Relaxed surfaces of As2GeAl4I2 (C2221)

Miller indices refer to the conventional cell with roughly a = 5.7 Å, b = 30.1 Å, c = 5.7 Å. A slab's termination, or an adsorbate's site, needn't be the most stable one. Unless it was free, the lattice is the bulk crystal's, which may come from another functional.

A (010) slab (8 Al, 4 As, 2 Ge and 4 I atoms), relaxed in r2SCAN+rVV10:
18
Lattice="5.7665 0 0 0 5.7663 0 0 0 26.058" pbc="T T F"
I 0 1.442 7.141
I 2.883 4.325 7.14
Al 4.348 2.905 8.947
Al 1.419 5.744 8.947
As 2.883 1.442 10.203
Ge 0 4.325 10.248
Al 1.431 2.893 11.632
Al 4.335 5.756 11.632
As 0 1.442 13.029
As 2.883 4.325 13.029
Al 1.452 0.01 14.426
Al 4.314 2.873 14.426
Ge 2.883 1.442 15.81
As 0 4.325 15.855
Al 4.302 0.022 17.111
Al 1.464 2.861 17.111
I 0 1.442 18.918
I 2.883 4.325 18.917

A (010) slab (16 Al, 8 As, 4 Ge and 8 I atoms), relaxed in r2SCAN+rVV10 with the first 20 atoms held:
36
Lattice="5.7665 0 0 0 5.7663 0 0 0 40.9595" pbc="T T F"
As 0 1.442 13.029
As 2.883 4.325 13.029
Al 1.452 0.01 14.426
Al 4.314 2.873 14.426
Ge 2.883 1.442 15.81
As 0 4.325 15.855
Al 4.302 0.022 17.111
Al 1.464 2.861 17.111
I 0 1.442 18.918
I 2.883 4.325 18.917
I 2.883 1.442 22.043
I 0 4.325 22.041
Al 1.464 2.905 23.849
Al 4.302 5.744 23.849
As 0 1.442 25.104
Ge 2.883 4.325 25.15
Al 4.314 2.893 26.534
Al 1.452 5.756 26.534
As 2.883 1.442 27.931
As 0 4.325 27.93
I 0 1.442 7.141
I 2.883 4.325 7.14
Al 4.348 2.905 8.947
Al 1.419 5.744 8.947
As 2.883 1.442 10.203
Ge 0 4.325 10.248
Al 1.431 2.893 11.632
Al 4.335 5.756 11.632
Al 4.335 0.01 29.327
Al 1.431 2.873 29.327
Ge 0 1.442 30.711
As 2.883 4.325 30.757
Al 1.419 0.022 32.012
Al 4.348 2.861 32.012
I 2.883 1.442 33.819
I 0 4.325 33.818
